Relaxed structures from a DFT study of these cases:
- a 2-atom W cluster on bare wurtzite ZnO(10-10)
- a single W adatom on bare wurtzite ZnO(10-10)
- a 3-atom W cluster on bare wurtzite ZnO(10-10)
- a 4-atom W cluster on bare wurtzite ZnO(10-10)
- a 5-atom W cluster on bare wurtzite ZnO(10-10)
- a 6-atom W cluster on bare wurtzite ZnO(10-10)

They can include metastable forms and reference structures, such as a clean host or a free molecule. Learned potentials proposed many of the starting structures, and made any amorphous part.

A slab (O64W4Zn64), relaxed in rev-vdW-DF2 with the first 64 atoms held:
132
Lattice="12.9027 0 0 0 10.3924 0 0 0 27.8" pbc="T T F"
O 1.607 1.972 2
O 4.833 1.972 2
O 8.059 1.972 2
O 11.284 1.972 2
O 1.607 7.168 2
O 4.833 7.168 2
O 8.059 7.168 2
O 11.284 7.168 2
Zn 1.607 0.163 2.344
Zn 4.833 0.163 2.344
Zn 8.059 0.163 2.344
Zn 11.284 0.163 2.344
Zn 1.607 5.359 2.344
Zn 4.833 5.359 2.344
Zn 8.059 5.359 2.344
Zn 11.284 5.359 2.344
Zn 3.22 2.578 2.815
Zn 6.446 2.578 2.815
Zn 9.671 2.578 2.815
Zn 12.897 2.578 2.815
Zn 3.22 7.774 2.815
Zn 6.446 7.774 2.815
Zn 9.671 7.774 2.815
Zn 12.897 7.774 2.815
O 3.22 4.541 2.964
O 6.446 4.541 2.964
O 9.671 4.541 2.964
O 12.897 4.541 2.964
O 3.22 9.737 2.964
O 6.446 9.737 2.964
O 9.671 9.737 2.964
O 12.897 9.737 2.964
O 3.22 1.941 4.765
O 6.446 1.941 4.765
O 9.671 1.941 4.765
O 12.897 1.941 4.765
O 3.22 7.137 4.765
O 6.446 7.137 4.765
O 9.671 7.137 4.765
O 12.897 7.137 4.765
Zn 3.22 5.179 4.878
Zn 6.446 5.179 4.878
Zn 9.671 5.179 4.878
Zn 12.897 5.179 4.878
Zn 3.22 10.376 4.878
Zn 6.446 10.376 4.878
Zn 9.671 10.376 4.878
Zn 12.897 10.376 4.878
Zn 1.607 2.556 5.675
Zn 4.833 2.556 5.675
Zn 8.059 2.556 5.675
Zn 11.284 2.556 5.675
Zn 1.607 7.752 5.675
Zn 4.833 7.752 5.675
Zn 8.059 7.752 5.675
Zn 11.284 7.752 5.675
O 1.607 4.53 5.758
O 4.833 4.53 5.758
O 8.059 4.53 5.758
O 11.284 4.53 5.758
O 1.607 9.726 5.758
O 4.833 9.726 5.758
O 8.059 9.726 5.758
O 11.284 9.726 5.758
O 4.874 7.109 7.545
O 8.054 1.922 7.612
O 11.291 1.94 7.616
O 1.604 1.958 7.609
O 4.822 1.952 7.611
O 1.592 7.126 7.555
O 8.09 7.11 7.576
O 11.269 7.112 7.575
Zn 1.589 10.376 7.647
Zn 1.61 5.142 7.654
Zn 4.835 5.127 7.655
Zn 8.074 5.123 7.667
Zn 11.286 5.125 7.675
Zn 8.057 10.326 7.686
Zn 11.257 10.343 7.672
Zn 4.843 10.37 7.651
Zn 3.242 7.879 8.287
Zn 6.477 7.792 8.435
Zn 12.878 7.802 8.43
Zn 9.668 2.56 8.539
Zn 9.68 7.731 8.542
Zn 3.212 2.507 8.575
Zn 6.443 2.512 8.558
Zn 12.9 2.553 8.561
O 6.436 4.496 8.641
O 0.022 4.534 8.674
O 3.219 4.492 8.659
O 9.677 4.538 8.678
O 9.663 9.714 8.673
O 0.002 9.776 8.667
O 3.213 9.829 8.683
O 6.407 9.758 8.701
O 3.282 7.159 10.092
O 6.572 7.109 10.317
O 12.849 7.142 10.322
O 9.675 1.911 10.486
Zn 6.597 5.148 10.502
Zn 3.23 5.228 10.461
O 9.705 7.109 10.499
O 6.374 1.897 10.553
O 0.074 1.985 10.558
O 3.193 1.984 10.61
Zn 12.808 5.192 10.559
Zn 9.646 10.329 10.638
Zn 3.218 10.364 10.612
Zn 12.867 10.387 10.588
Zn 9.686 5.128 10.659
Zn 6.38 10.291 10.664
Zn 1.66 7.695 10.991
Zn 4.902 7.594 11.093
Zn 8.049 2.666 11.19
Zn 11.277 2.706 11.19
Zn 8.104 7.939 11.163
Zn 11.311 7.958 11.156
Zn 4.828 2.776 11.266
Zn 1.609 2.887 11.305
O 8.062 4.506 11.541
O 11.313 4.541 11.549
O 8.005 9.76 11.541
O 11.297 9.784 11.53
O 4.876 4.7 11.617
O 1.593 9.685 11.606
O 1.621 4.818 11.739
O 4.698 9.549 11.745
W 4.532 5.977 13.227
W 2.276 6.255 13.167
W 4.057 8.447 13.378
W 1.784 8.703 13.375

A slab (O64W4Zn64), relaxed in PBEsol with the first 64 atoms held:
132
Lattice="12.9027 0 0 0 10.3924 0 0 0 27.8" pbc="T T F"
O 1.607 1.972 2
O 4.833 1.972 2
O 8.059 1.972 2
O 11.284 1.972 2
O 1.607 7.168 2
O 4.833 7.168 2
O 8.059 7.168 2
O 11.284 7.168 2
Zn 1.607 0.163 2.344
Zn 4.833 0.163 2.344
Zn 8.059 0.163 2.344
Zn 11.284 0.163 2.344
Zn 1.607 5.359 2.344
Zn 4.833 5.359 2.344
Zn 8.059 5.359 2.344
Zn 11.284 5.359 2.344
Zn 3.22 2.578 2.815
Zn 6.446 2.578 2.815
Zn 9.671 2.578 2.815
Zn 12.897 2.578 2.815
Zn 3.22 7.774 2.815
Zn 6.446 7.774 2.815
Zn 9.671 7.774 2.815
Zn 12.897 7.774 2.815
O 3.22 4.541 2.964
O 6.446 4.541 2.964
O 9.671 4.541 2.964
O 12.897 4.541 2.964
O 3.22 9.737 2.964
O 6.446 9.737 2.964
O 9.671 9.737 2.964
O 12.897 9.737 2.964
O 3.22 1.941 4.765
O 6.446 1.941 4.765
O 9.671 1.941 4.765
O 12.897 1.941 4.765
O 3.22 7.137 4.765
O 6.446 7.137 4.765
O 9.671 7.137 4.765
O 12.897 7.137 4.765
Zn 3.22 5.179 4.878
Zn 6.446 5.179 4.878
Zn 9.671 5.179 4.878
Zn 12.897 5.179 4.878
Zn 3.22 10.376 4.878
Zn 6.446 10.376 4.878
Zn 9.671 10.376 4.878
Zn 12.897 10.376 4.878
Zn 1.607 2.556 5.675
Zn 4.833 2.556 5.675
Zn 8.059 2.556 5.675
Zn 11.284 2.556 5.675
Zn 1.607 7.752 5.675
Zn 4.833 7.752 5.675
Zn 8.059 7.752 5.675
Zn 11.284 7.752 5.675
O 1.607 4.53 5.758
O 4.833 4.53 5.758
O 8.059 4.53 5.758
O 11.284 4.53 5.758
O 1.607 9.726 5.758
O 4.833 9.726 5.758
O 8.059 9.726 5.758
O 11.284 9.726 5.758
O 1.65 1.916 7.523
O 11.242 1.916 7.523
O 4.843 1.912 7.564
O 8.049 1.912 7.564
Zn 1.65 5.199 7.605
Zn 11.241 5.199 7.605
O 4.826 7.116 7.59
O 8.066 7.116 7.59
O 1.609 7.162 7.59
O 11.282 7.162 7.59
Zn 1.604 10.343 7.633
Zn 4.835 10.326 7.645
Zn 8.056 10.326 7.646
Zn 11.287 10.343 7.633
Zn 4.835 5.136 7.662
Zn 8.057 5.136 7.662
Zn 12.897 2.689 8.186
Zn 3.236 2.611 8.396
Zn 9.655 2.611 8.396
Zn 6.446 2.545 8.466
O 12.897 4.633 8.534
Zn 3.228 7.741 8.504
Zn 9.664 7.741 8.504
Zn 6.446 7.758 8.473
Zn 12.897 7.764 8.478
O 6.446 4.513 8.612
O 3.196 9.713 8.62
O 6.446 9.724 8.613
O 9.696 9.713 8.62
O 3.185 4.565 8.658
O 9.706 4.565 8.659
O 12.897 9.721 8.65
O 12.897 1.994 9.963
O 3.284 1.941 10.295
O 9.607 1.941 10.295
Zn 12.897 0.108 10.429
O 6.446 1.895 10.41
Zn 12.897 5.262 10.358
O 6.446 7.105 10.409
O 3.163 7.108 10.475
O 9.728 7.109 10.475
O 12.897 7.222 10.484
Zn 3.344 10.38 10.467
Zn 9.547 10.38 10.467
Zn 3.163 5.133 10.601
Zn 6.446 5.146 10.555
Zn 9.729 5.133 10.602
Zn 6.446 10.319 10.568
Zn 1.622 2.512 10.983
Zn 11.269 2.512 10.983
Zn 4.866 2.782 10.996
Zn 8.025 2.782 10.996
Zn 4.832 7.9 11.042
Zn 8.059 7.9 11.042
Zn 1.622 8.004 11.114
Zn 11.269 8.004 11.114
O 4.797 4.578 11.412
O 8.095 4.578 11.412
O 4.827 9.716 11.435
O 8.064 9.716 11.435
O 1.428 4.514 11.614
O 11.464 4.515 11.615
O 1.661 9.845 11.651
O 11.23 9.845 11.652
W 12.897 3.525 12.647
W 1.133 0.906 12.976
W 11.758 0.906 12.976
W 12.897 2.301 14.674

A slab (O64W4Zn64), relaxed in rev-vdW-DF2 with the first 64 atoms held:
132
Lattice="12.9027 0 0 0 10.3924 0 0 0 27.8" pbc="T T F"
O 1.607 1.972 2
O 4.833 1.972 2
O 8.059 1.972 2
O 11.284 1.972 2
O 1.607 7.168 2
O 4.833 7.168 2
O 8.059 7.168 2
O 11.284 7.168 2
Zn 1.607 0.163 2.344
Zn 4.833 0.163 2.344
Zn 8.059 0.163 2.344
Zn 11.284 0.163 2.344
Zn 1.607 5.359 2.344
Zn 4.833 5.359 2.344
Zn 8.059 5.359 2.344
Zn 11.284 5.359 2.344
Zn 3.22 2.578 2.815
Zn 6.446 2.578 2.815
Zn 9.671 2.578 2.815
Zn 12.897 2.578 2.815
Zn 3.22 7.774 2.815
Zn 6.446 7.774 2.815
Zn 9.671 7.774 2.815
Zn 12.897 7.774 2.815
O 3.22 4.541 2.964
O 6.446 4.541 2.964
O 9.671 4.541 2.964
O 12.897 4.541 2.964
O 3.22 9.737 2.964
O 6.446 9.737 2.964
O 9.671 9.737 2.964
O 12.897 9.737 2.964
O 3.22 1.941 4.765
O 6.446 1.941 4.765
O 9.671 1.941 4.765
O 12.897 1.941 4.765
O 3.22 7.137 4.765
O 6.446 7.137 4.765
O 9.671 7.137 4.765
O 12.897 7.137 4.765
Zn 3.22 5.179 4.878
Zn 6.446 5.179 4.878
Zn 9.671 5.179 4.878
Zn 12.897 5.179 4.878
Zn 3.22 10.376 4.878
Zn 6.446 10.376 4.878
Zn 9.671 10.376 4.878
Zn 12.897 10.376 4.878
Zn 1.607 2.556 5.675
Zn 4.833 2.556 5.675
Zn 8.059 2.556 5.675
Zn 11.284 2.556 5.675
Zn 1.607 7.752 5.675
Zn 4.833 7.752 5.675
Zn 8.059 7.752 5.675
Zn 11.284 7.752 5.675
O 1.607 4.53 5.758
O 4.833 4.53 5.758
O 8.059 4.53 5.758
O 11.284 4.53 5.758
O 1.607 9.726 5.758
O 4.833 9.726 5.758
O 8.059 9.726 5.758
O 11.284 9.726 5.758
O 1.65 1.92 7.544
O 11.241 1.92 7.544
O 4.845 1.916 7.586
O 8.047 1.916 7.586
Zn 1.649 5.183 7.631
Zn 11.242 5.183 7.631
O 4.827 7.121 7.614
O 8.065 7.121 7.614
O 1.612 7.157 7.609
O 11.28 7.157 7.609
Zn 4.837 5.131 7.688
Zn 8.055 5.131 7.688
Zn 1.61 10.335 7.655
Zn 4.839 10.319 7.671
Zn 8.053 10.319 7.671
Zn 11.281 10.335 7.655
Zn 12.897 2.656 8.27
Zn 6.446 2.533 8.535
Zn 3.238 2.599 8.46
Zn 9.654 2.599 8.46
Zn 6.446 7.747 8.54
Zn 12.897 7.745 8.531
O 12.897 4.62 8.596
Zn 3.225 7.727 8.566
Zn 9.666 7.727 8.567
O 6.446 4.516 8.671
O 3.186 4.567 8.716
O 9.705 4.567 8.716
O 3.198 9.713 8.671
O 6.446 9.727 8.676
O 9.693 9.713 8.671
O 12.897 9.712 8.672
O 12.897 1.954 10.059
O 3.275 1.939 10.371
O 9.616 1.939 10.371
Zn 12.897 5.26 10.429
Zn 12.897 0.049 10.482
O 6.446 1.897 10.492
O 6.446 7.107 10.492
Zn 3.335 10.362 10.537
Zn 9.557 10.361 10.538
Zn 6.446 5.133 10.634
O 3.161 7.116 10.554
O 9.731 7.116 10.554
O 12.897 7.229 10.553
Zn 3.172 5.13 10.678
Zn 9.72 5.13 10.678
Zn 6.446 10.31 10.654
Zn 1.614 2.49 11.109
Zn 11.277 2.49 11.109
Zn 4.856 2.746 11.162
Zn 8.035 2.745 11.162
Zn 4.833 7.878 11.207
Zn 8.058 7.879 11.207
Zn 1.619 7.972 11.294
Zn 11.272 7.971 11.295
O 4.796 4.568 11.529
O 8.095 4.568 11.529
O 4.817 9.721 11.55
O 8.074 9.721 11.551
O 1.428 4.539 11.739
O 11.464 4.539 11.739
O 1.629 9.864 11.745
O 11.263 9.863 11.746
W 12.897 3.559 12.767
W 1.137 0.907 13.147
W 11.755 0.907 13.146
W 12.897 2.327 14.826

A slab (O64W5Zn64, net moment 0.6 μB), relaxed in r2SCAN+rVV10 with the first 64 atoms held:
133
Lattice="12.9027 0 0 0 10.3924 0 0 0 27.8" pbc="T T F"
O 1.607 1.972 2
O 4.833 1.972 2
O 8.059 1.972 2
O 11.284 1.972 2
O 1.607 7.168 2
O 4.833 7.168 2
O 8.059 7.168 2
O 11.284 7.168 2
Zn 1.607 0.163 2.344
Zn 4.833 0.163 2.344
Zn 8.059 0.163 2.344
Zn 11.284 0.163 2.344
Zn 1.607 5.359 2.344
Zn 4.833 5.359 2.344
Zn 8.059 5.359 2.344
Zn 11.284 5.359 2.344
Zn 3.22 2.578 2.815
Zn 6.446 2.578 2.815
Zn 9.671 2.578 2.815
Zn 12.897 2.578 2.815
Zn 3.22 7.774 2.815
Zn 6.446 7.774 2.815
Zn 9.671 7.774 2.815
Zn 12.897 7.774 2.815
O 3.22 4.541 2.964
O 6.446 4.541 2.964
O 9.671 4.541 2.964
O 12.897 4.541 2.964
O 3.22 9.737 2.964
O 6.446 9.737 2.964
O 9.671 9.737 2.964
O 12.897 9.737 2.964
O 3.22 1.941 4.765
O 6.446 1.941 4.765
O 9.671 1.941 4.765
O 12.897 1.941 4.765
O 3.22 7.137 4.765
O 6.446 7.137 4.765
O 9.671 7.137 4.765
O 12.897 7.137 4.765
Zn 3.22 5.179 4.878
Zn 6.446 5.179 4.878
Zn 9.671 5.179 4.878
Zn 12.897 5.179 4.878
Zn 3.22 10.376 4.878
Zn 6.446 10.376 4.878
Zn 9.671 10.376 4.878
Zn 12.897 10.376 4.878
Zn 1.607 2.556 5.675
Zn 4.833 2.556 5.675
Zn 8.059 2.556 5.675
Zn 11.284 2.556 5.675
Zn 1.607 7.752 5.675
Zn 4.833 7.752 5.675
Zn 8.059 7.752 5.675
Zn 11.284 7.752 5.675
O 1.607 4.53 5.758
O 4.833 4.53 5.758
O 8.059 4.53 5.758
O 11.284 4.53 5.758
O 1.607 9.726 5.758
O 4.833 9.726 5.758
O 8.059 9.726 5.758
O 11.284 9.726 5.758
O 8.043 1.92 7.535
O 11.308 1.912 7.517
O 1.59 1.923 7.565
O 4.803 1.913 7.55
Zn 1.626 5.14 7.647
Zn 8.028 5.196 7.606
Zn 11.323 5.192 7.615
O 1.609 7.123 7.574
O 4.837 7.113 7.577
O 8.064 7.163 7.581
O 11.288 7.164 7.582
Zn 1.595 10.344 7.643
Zn 4.82 10.332 7.636
Zn 8.07 10.345 7.634
Zn 11.28 10.346 7.634
Zn 4.84 5.135 7.658
Zn 9.694 2.689 8.263
Zn 6.422 2.608 8.355
Zn 12.873 2.598 8.449
Zn 3.197 2.544 8.463
O 9.663 4.639 8.518
Zn 6.438 7.729 8.478
Zn 0.01 7.758 8.475
Zn 3.222 7.767 8.456
Zn 9.678 7.751 8.482
O 3.235 4.51 8.585
O 6.483 4.556 8.632
O 12.898 4.562 8.579
O 3.212 9.729 8.59
O 6.46 9.697 8.57
O 12.871 9.724 8.609
O 9.672 9.72 8.656
O 9.719 2.057 10.071
O 6.327 1.918 10.232
O 12.888 1.954 10.323
Zn 9.714 0.143 10.421
O 3.194 1.914 10.398
Zn 9.708 5.146 10.416
O 3.225 7.105 10.373
O 6.494 7.079 10.429
O 12.88 7.13 10.41
Zn 6.29 10.364 10.415
Zn 0.086 0.021 10.476
Zn 3.241 5.141 10.526
Zn 12.874 5.13 10.529
O 9.665 7.16 10.453
Zn 3.204 10.339 10.545
Zn 6.541 5.097 10.592
Zn 8.01 2.487 10.876
Zn 1.575 2.756 11.005
Zn 4.785 2.767 11.004
Zn 1.621 7.907 11.021
Zn 4.841 7.869 11.026
Zn 8.052 7.947 11.059
Zn 11.299 7.9 11.092
Zn 11.29 2.619 11.297
O 11.242 4.545 11.374
O 1.609 4.571 11.36
O 4.885 4.571 11.373
O 1.595 9.719 11.39
O 4.813 9.687 11.38
O 8.211 4.393 11.547
O 7.929 9.784 11.498
O 11.367 9.754 11.571
W 8.418 0.771 12.921
W 10.732 0.676 12.986
W 9.21 3.256 13.047
W 11.333 2.666 14.227
W 9.208 1.994 15.019

A slab (O64W5Zn64), relaxed in r2SCAN+rVV10 with the first 64 atoms held:
133
Lattice="12.9027 0 0 0 10.3924 0 0 0 27.8" pbc="T T F"
O 1.607 1.972 2
O 4.833 1.972 2
O 8.059 1.972 2
O 11.284 1.972 2
O 1.607 7.168 2
O 4.833 7.168 2
O 8.059 7.168 2
O 11.284 7.168 2
Zn 1.607 0.163 2.344
Zn 4.833 0.163 2.344
Zn 8.059 0.163 2.344
Zn 11.284 0.163 2.344
Zn 1.607 5.359 2.344
Zn 4.833 5.359 2.344
Zn 8.059 5.359 2.344
Zn 11.284 5.359 2.344
Zn 3.22 2.578 2.815
Zn 6.446 2.578 2.815
Zn 9.671 2.578 2.815
Zn 12.897 2.578 2.815
Zn 3.22 7.774 2.815
Zn 6.446 7.774 2.815
Zn 9.671 7.774 2.815
Zn 12.897 7.774 2.815
O 3.22 4.541 2.964
O 6.446 4.541 2.964
O 9.671 4.541 2.964
O 12.897 4.541 2.964
O 3.22 9.737 2.964
O 6.446 9.737 2.964
O 9.671 9.737 2.964
O 12.897 9.737 2.964
O 3.22 1.941 4.765
O 6.446 1.941 4.765
O 9.671 1.941 4.765
O 12.897 1.941 4.765
O 3.22 7.137 4.765
O 6.446 7.137 4.765
O 9.671 7.137 4.765
O 12.897 7.137 4.765
Zn 3.22 5.179 4.878
Zn 6.446 5.179 4.878
Zn 9.671 5.179 4.878
Zn 12.897 5.179 4.878
Zn 3.22 10.376 4.878
Zn 6.446 10.376 4.878
Zn 9.671 10.376 4.878
Zn 12.897 10.376 4.878
Zn 1.607 2.556 5.675
Zn 4.833 2.556 5.675
Zn 8.059 2.556 5.675
Zn 11.284 2.556 5.675
Zn 1.607 7.752 5.675
Zn 4.833 7.752 5.675
Zn 8.059 7.752 5.675
Zn 11.284 7.752 5.675
O 1.607 4.53 5.758
O 4.833 4.53 5.758
O 8.059 4.53 5.758
O 11.284 4.53 5.758
O 1.607 9.726 5.758
O 4.833 9.726 5.758
O 8.059 9.726 5.758
O 11.284 9.726 5.758
O 1.568 7.116 7.55
O 4.827 7.126 7.548
O 8.096 7.117 7.517
O 1.61 1.923 7.577
O 4.831 1.946 7.57
O 8.07 1.948 7.577
O 11.289 1.938 7.574
Zn 1.581 5.142 7.631
Zn 4.832 5.155 7.621
Zn 8.06 5.16 7.624
Zn 11.267 5.159 7.648
O 11.256 7.129 7.58
Zn 11.315 10.344 7.639
Zn 4.816 10.372 7.613
Zn 8.086 10.365 7.634
Zn 1.622 10.339 7.656
Zn 3.19 7.819 8.341
Zn 6.49 7.867 8.299
Zn 3.219 2.52 8.48
Zn 6.45 2.515 8.47
Zn 9.683 2.586 8.463
Zn 12.899 2.582 8.456
O 3.223 4.491 8.543
Zn 9.639 7.785 8.507
Zn 12.866 7.753 8.472
O 9.692 9.752 8.546
O 6.442 4.485 8.573
O 12.883 4.545 8.6
O 9.639 4.553 8.621
O 0.021 9.719 8.582
O 3.26 9.762 8.639
O 6.427 9.815 8.564
O 6.575 7.159 10.09
O 3.106 7.125 10.21
Zn 6.471 5.251 10.342
O 0.008 1.931 10.377
O 3.284 1.887 10.444
O 6.406 1.967 10.45
O 9.674 1.985 10.395
Zn 3.052 5.182 10.368
O 12.866 7.133 10.41
O 9.602 7.186 10.41
Zn 9.709 5.248 10.498
Zn 6.452 10.338 10.49
Zn 0.045 10.354 10.521
Zn 9.714 10.371 10.472
Zn 12.871 5.167 10.557
Zn 3.341 10.285 10.606
Zn 4.84 7.595 10.806
Zn 1.629 2.688 11.02
Zn 11.313 2.754 11.014
Zn 1.57 7.973 11
Zn 11.232 7.964 11.026
Zn 8.062 2.671 11.082
Zn 4.821 2.815 11.055
O 11.319 9.787 11.339
O 8.087 9.856 11.284
O 1.596 4.512 11.377
O 11.245 4.565 11.389
O 4.749 4.687 11.39
Zn 7.995 7.945 11.395
O 1.678 9.775 11.379
O 8.026 4.563 11.532
O 4.967 9.496 11.6
W 7.424 5.822 13.041
W 4.992 5.935 13.071
W 5.69 8.227 13.119
W 7.785 7.971 14.218
W 6.325 6.34 15.139

A slab (O64W5Zn64), relaxed in r2SCAN+rVV10 with the first 64 atoms held:
133
Lattice="12.9027 0 0 0 10.3924 0 0 0 27.8" pbc="T T F"
O 1.607 1.972 2
O 4.833 1.972 2
O 8.059 1.972 2
O 11.284 1.972 2
O 1.607 7.168 2
O 4.833 7.168 2
O 8.059 7.168 2
O 11.284 7.168 2
Zn 1.607 0.163 2.344
Zn 4.833 0.163 2.344
Zn 8.059 0.163 2.344
Zn 11.284 0.163 2.344
Zn 1.607 5.359 2.344
Zn 4.833 5.359 2.344
Zn 8.059 5.359 2.344
Zn 11.284 5.359 2.344
Zn 3.22 2.578 2.815
Zn 6.446 2.578 2.815
Zn 9.671 2.578 2.815
Zn 12.897 2.578 2.815
Zn 3.22 7.774 2.815
Zn 6.446 7.774 2.815
Zn 9.671 7.774 2.815
Zn 12.897 7.774 2.815
O 3.22 4.541 2.964
O 6.446 4.541 2.964
O 9.671 4.541 2.964
O 12.897 4.541 2.964
O 3.22 9.737 2.964
O 6.446 9.737 2.964
O 9.671 9.737 2.964
O 12.897 9.737 2.964
O 3.22 1.941 4.765
O 6.446 1.941 4.765
O 9.671 1.941 4.765
O 12.897 1.941 4.765
O 3.22 7.137 4.765
O 6.446 7.137 4.765
O 9.671 7.137 4.765
O 12.897 7.137 4.765
Zn 3.22 5.179 4.878
Zn 6.446 5.179 4.878
Zn 9.671 5.179 4.878
Zn 12.897 5.179 4.878
Zn 3.22 10.376 4.878
Zn 6.446 10.376 4.878
Zn 9.671 10.376 4.878
Zn 12.897 10.376 4.878
Zn 1.607 2.556 5.675
Zn 4.833 2.556 5.675
Zn 8.059 2.556 5.675
Zn 11.284 2.556 5.675
Zn 1.607 7.752 5.675
Zn 4.833 7.752 5.675
Zn 8.059 7.752 5.675
Zn 11.284 7.752 5.675
O 1.607 4.53 5.758
O 4.833 4.53 5.758
O 8.059 4.53 5.758
O 11.284 4.53 5.758
O 1.607 9.726 5.758
O 4.833 9.726 5.758
O 8.059 9.726 5.758
O 11.284 9.726 5.758
O 8.069 7.113 7.542
O 11.283 7.118 7.545
O 1.639 1.94 7.558
O 4.8 1.94 7.558
O 8.036 1.942 7.572
O 11.301 1.935 7.567
Zn 11.287 5.135 7.65
Zn 1.597 5.152 7.632
Zn 4.839 5.157 7.631
O 1.648 7.133 7.564
O 4.804 7.138 7.564
Zn 1.605 10.376 7.613
Zn 4.827 10.376 7.617
Zn 8.06 10.366 7.644
Zn 8.049 5.131 7.655
Zn 11.293 10.36 7.651
Zn 9.672 2.563 8.446
Zn 0.008 7.772 8.378
Zn 6.448 7.766 8.377
Zn 9.674 7.767 8.423
Zn 0.037 2.566 8.482
Zn 3.219 2.599 8.543
Zn 6.397 2.582 8.48
O 0.002 4.528 8.548
O 9.67 4.523 8.548
O 3.219 4.569 8.539
O 3.215 9.704 8.547
O 6.425 9.734 8.548
O 6.429 4.541 8.563
Zn 3.224 7.717 8.551
O 0.021 9.733 8.564
O 9.673 9.727 8.552
O 12.895 7.099 10.247
O 0.033 1.905 10.346
O 6.465 7.111 10.259
O 9.673 7.111 10.336
Zn 3.17 10.385 10.35
O 6.389 1.936 10.354
O 9.669 1.935 10.369
O 3.217 1.964 10.393
Zn 0.043 5.124 10.501
Zn 3.204 5.059 10.46
Zn 6.369 5.137 10.526
Zn 9.665 5.132 10.503
O 3.252 7.128 10.507
Zn 0.106 10.348 10.502
Zn 6.38 10.388 10.464
Zn 9.682 10.366 10.508
Zn 8.063 7.931 10.925
Zn 11.294 7.923 10.901
Zn 8.018 2.728 10.957
Zn 11.326 2.719 10.96
Zn 5.098 8.205 10.978
Zn 1.365 8.101 11.096
O 8.028 4.548 11.286
O 11.298 4.542 11.294
O 11.338 9.736 11.265
O 8.014 9.752 11.259
Zn 1.597 2.623 11.424
Zn 4.82 2.635 11.44
O 1.62 4.512 11.367
O 4.785 4.542 11.409
W 3.338 7.323 12.692
W 4.439 10.017 12.68
W 1.966 10.079 12.723
O 5.069 1.298 12.904
O 1.311 1.351 12.924
W 1.337 7.934 13.825
W 3.61 8.592 14.594

A slab (O64W5Zn64, net moment 1.9 μB), relaxed in r2SCAN+rVV10 with the first 64 atoms held:
133
Lattice="12.9027 0 0 0 10.3924 0 0 0 27.8" pbc="T T F"
O 1.607 1.972 2
O 4.833 1.972 2
O 8.059 1.972 2
O 11.284 1.972 2
O 1.607 7.168 2
O 4.833 7.168 2
O 8.059 7.168 2
O 11.284 7.168 2
Zn 1.607 0.163 2.344
Zn 4.833 0.163 2.344
Zn 8.059 0.163 2.344
Zn 11.284 0.163 2.344
Zn 1.607 5.359 2.344
Zn 4.833 5.359 2.344
Zn 8.059 5.359 2.344
Zn 11.284 5.359 2.344
Zn 3.22 2.578 2.815
Zn 6.446 2.578 2.815
Zn 9.671 2.578 2.815
Zn 12.897 2.578 2.815
Zn 3.22 7.774 2.815
Zn 6.446 7.774 2.815
Zn 9.671 7.774 2.815
Zn 12.897 7.774 2.815
O 3.22 4.541 2.964
O 6.446 4.541 2.964
O 9.671 4.541 2.964
O 12.897 4.541 2.964
O 3.22 9.737 2.964
O 6.446 9.737 2.964
O 9.671 9.737 2.964
O 12.897 9.737 2.964
O 3.22 1.941 4.765
O 6.446 1.941 4.765
O 9.671 1.941 4.765
O 12.897 1.941 4.765
O 3.22 7.137 4.765
O 6.446 7.137 4.765
O 9.671 7.137 4.765
O 12.897 7.137 4.765
Zn 3.22 5.179 4.878
Zn 6.446 5.179 4.878
Zn 9.671 5.179 4.878
Zn 12.897 5.179 4.878
Zn 3.22 10.376 4.878
Zn 6.446 10.376 4.878
Zn 9.671 10.376 4.878
Zn 12.897 10.376 4.878
Zn 1.607 2.556 5.675
Zn 4.833 2.556 5.675
Zn 8.059 2.556 5.675
Zn 11.284 2.556 5.675
Zn 1.607 7.752 5.675
Zn 4.833 7.752 5.675
Zn 8.059 7.752 5.675
Zn 11.284 7.752 5.675
O 1.607 4.53 5.758
O 4.833 4.53 5.758
O 8.059 4.53 5.758
O 11.284 4.53 5.758
O 1.607 9.726 5.758
O 4.833 9.726 5.758
O 8.059 9.726 5.758
O 11.284 9.726 5.758
O 4.804 7.148 7.547
O 8.088 7.149 7.547
O 1.637 1.948 7.61
O 11.254 1.948 7.61
O 4.828 1.951 7.566
O 8.064 1.951 7.567
Zn 1.569 5.177 7.614
Zn 4.777 5.183 7.587
Zn 8.115 5.183 7.587
Zn 11.323 5.176 7.614
O 1.629 7.162 7.601
O 11.262 7.161 7.601
Zn 4.787 10.391 7.593
Zn 8.104 10.391 7.593
Zn 1.613 10.362 7.657
Zn 11.278 10.362 7.657
O 6.446 4.531 8.342
Zn 6.446 7.787 8.4
O 6.446 9.749 8.446
Zn 6.446 2.588 8.489
Zn 12.897 2.574 8.481
O 3.185 4.524 8.49
O 9.708 4.524 8.49
Zn 3.258 7.807 8.519
Zn 9.633 7.807 8.519
Zn 12.897 7.784 8.473
Zn 3.272 2.551 8.576
Zn 9.62 2.552 8.576
O 12.898 4.547 8.582
O 12.897 9.75 8.585
O 3.247 9.772 8.63
O 9.645 9.771 8.63
Zn 6.446 5.248 10.11
Zn 6.442 0.088 10.179
O 6.444 7.179 10.213
O 6.444 1.969 10.346
Zn 3.056 5.218 10.313
Zn 9.838 5.218 10.313
O 12.897 1.966 10.427
O 12.897 7.126 10.404
O 3.281 7.181 10.438
O 9.609 7.181 10.439
O 3.363 1.938 10.516
O 9.527 1.937 10.517
Zn 12.898 5.139 10.542
Zn 3.231 10.375 10.547
Zn 9.659 10.375 10.546
Zn 12.896 10.382 10.536
O 4.782 4.539 10.932
O 8.113 4.538 10.932
Zn 1.679 2.699 11.04
Zn 11.211 2.698 11.04
Zn 1.617 7.941 11.021
Zn 11.274 7.94 11.022
O 1.625 4.539 11.343
O 11.27 4.538 11.342
O 1.625 9.762 11.35
O 11.265 9.761 11.35
Zn 4.894 7.486 11.513
Zn 7.995 7.487 11.511
O 7.962 9.748 11.505
O 4.929 9.756 11.511
Zn 4.98 2.479 11.65
Zn 7.91 2.482 11.646
W 6.448 9.381 12.597
W 5.235 4.956 12.772
W 7.645 4.969 12.766
W 6.442 7.222 13.69
W 6.453 3.248 13.876
